Relaxed structures: Fm-3m PbS(100) on F-43m InP(100)

2 cells of PbS(100) on 2 of InP(100), with [010] along [001]; the film is strained by −1.0% and −1.0% in the plane and +0.5% along its normal. The learned potential PET-MAD placed the film on the substrate, for up to three pairs of terminations. DFT then relaxed up to 6 Å on each side of the interface, with the rest of the substrate held and the rest of the film rigid, and the same atoms of each slab alone.

The interface (16 In, 16 P, 16 Pb and 16 S atoms), relaxed in r2SCAN+rVV10:
64
Lattice="4.162 4.162 0 -4.162 4.162 0 0 0 60.48" pbc="T T F"
In -0.001 0.005 7.882
P 0.001 2.387 8.089
P 0.001 5.946 8.087
In -2.08 6.242 9.642
In 2.078 6.242 9.643
P -2.088 4.161 11.13
P 2.088 4.16 11.131
In 0 0 12.594
In 0 4.162 12.594
P 0 2.081 14.066
P 0 6.243 14.066
In -2.081 2.081 15.537
In 2.081 2.081 15.537
P -2.081 4.162 17.009
P 2.081 4.162 17.009
In 0 0 18.48
In 0 4.162 18.48
P 0 2.081 19.951
P 0 6.243 19.951
In -2.081 2.081 21.423
In 2.081 2.081 21.423
P -2.081 4.162 22.895
P 2.081 4.162 22.895
In 0 0 24.366
In 0 4.162 24.366
P 0.001 2.092 25.833
P 0.001 6.232 25.833
In -2.08 2.081 27.315
In -2.08 6.243 27.315
P -2.364 4.162 28.803
P 2.367 4.162 28.802
In 0.002 4.162 29.487
S 0.002 2.375 31.594
S 0.004 5.949 31.594
Pb -2.36 4.161 31.747
Pb 2.367 4.162 31.744
Pb 0.005 2.159 34.728
Pb 0.007 6.164 34.728
S -2.069 4.159 34.764
S 2.085 4.162 34.763
S 0.008 2.078 37.687
Pb -2.073 4.159 37.687
Pb 2.089 4.159 37.687
S 0.008 6.24 37.687
Pb 0.008 2.078 40.674
S -2.073 4.159 40.674
S 2.089 4.159 40.674
Pb 0.008 6.24 40.674
S 0.008 2.078 43.661
Pb -2.073 4.159 43.661
Pb 2.089 4.159 43.661
S 0.008 6.24 43.661
Pb 0.008 2.078 46.649
S -2.073 4.159 46.649
S 2.089 4.159 46.649
Pb 0.008 6.24 46.649
S 0.013 2.078 49.808
Pb -2.07 4.159 49.757
Pb 2.092 4.159 49.757
S 0.013 6.239 49.808
S -2.069 4.161 52.541
S 2.093 4.161 52.541
Pb 0.011 2.073 52.599
Pb 0.011 6.235 52.599

The strained slab of Fm-3m PbS(100) alone (16 Pb and 16 S atoms), relaxed in r2SCAN+rVV10:
32
Lattice="4.162 4.162 0 -4.162 4.162 0 0 0 34.56" pbc="T T F"
Pb -2.067 4.15 6.848
Pb 2.095 4.15 6.848
S 0.015 2.077 6.907
S 0.015 6.239 6.907
S -2.065 4.156 9.638
S 2.097 4.156 9.638
Pb 0.014 2.076 9.688
Pb 0.014 6.238 9.688
S 0.011 2.075 12.8
Pb -2.07 4.156 12.8
Pb 2.092 4.156 12.8
S 0.011 6.237 12.8
Pb 0.011 2.075 15.787
S -2.07 4.156 15.787
S 2.092 4.156 15.787
Pb 0.011 6.237 15.787
S 0.011 2.075 18.775
Pb -2.07 4.156 18.775
Pb 2.092 4.156 18.775
S 0.011 6.237 18.775
Pb 0.011 2.075 21.762
S -2.07 4.156 21.762
S 2.092 4.156 21.762
Pb 0.011 6.237 21.762
S 0.016 2.075 24.921
Pb -2.067 4.157 24.87
Pb 2.095 4.157 24.87
S 0.016 6.237 24.921
Pb 0.014 2.071 27.712
S -2.066 4.158 27.654
S 2.096 4.158 27.654
Pb 0.014 6.233 27.712

The interface (16 In, 16 P, 16 Pb and 16 S atoms), relaxed in r2SCAN+rVV10:
64
Lattice="4.162 4.162 0 -4.162 4.162 0 0 0 60.48" pbc="T T F"
P 0.004 6.188 7.128
In -1.606 6.25 8.951
In 1.603 6.253 8.961
P -2.086 4.17 10.362
P 2.081 4.167 10.359
In -0.003 0.025 11.857
In -0.002 4.137 11.853
P 0 2.081 13.322
P 0 6.243 13.322
In -2.081 2.081 14.793
In 2.081 2.081 14.793
P -2.081 4.162 16.265
P 2.081 4.162 16.265
In 0 0 17.736
In 0 4.162 17.736
P 0 2.081 19.208
P 0 6.243 19.208
In -2.081 2.081 20.679
In 2.081 2.081 20.679
P -2.081 4.162 22.151
P 2.081 4.162 22.151
In 0 0 23.622
In 0 4.162 23.622
P 0 2.081 25.094
P 0 6.243 25.094
In -2.04 2.102 26.571
In 2.04 2.103 26.57
P -2.188 4.175 28.052
P 2.183 4.174 28.054
In -0.003 4.614 29.289
In -0.001 7.473 29.519
P -0.001 2.513 30.72
Pb -2.09 5.51 32.298
Pb 2.085 5.507 32.29
S 0.013 7.647 32.285
S -0.007 3.233 32.775
Pb 0.002 7.493 35.433
S -2.065 5.393 35.508
S 2.065 5.393 35.507
Pb 0.001 3.297 35.653
S 0.002 3.308 38.457
Pb -2.079 5.389 38.457
Pb 2.083 5.389 38.457
S 0.002 7.47 38.457
Pb 0.002 3.308 41.445
S -2.079 5.389 41.445
S 2.083 5.389 41.445
Pb 0.002 7.47 41.445
S 0.002 3.308 44.432
Pb -2.079 5.389 44.432
Pb 2.083 5.389 44.432
S 0.002 7.47 44.432
Pb 0.002 3.308 47.419
S -2.079 5.389 47.419
S 2.083 5.389 47.419
Pb 0.002 7.47 47.419
Pb -2.077 5.389 50.528
Pb 2.086 5.389 50.528
S 0.007 3.308 50.579
S 0.007 7.47 50.579
S -2.075 5.391 53.311
S 2.087 5.391 53.311
Pb 0.004 3.303 53.369
Pb 0.004 7.465 53.369
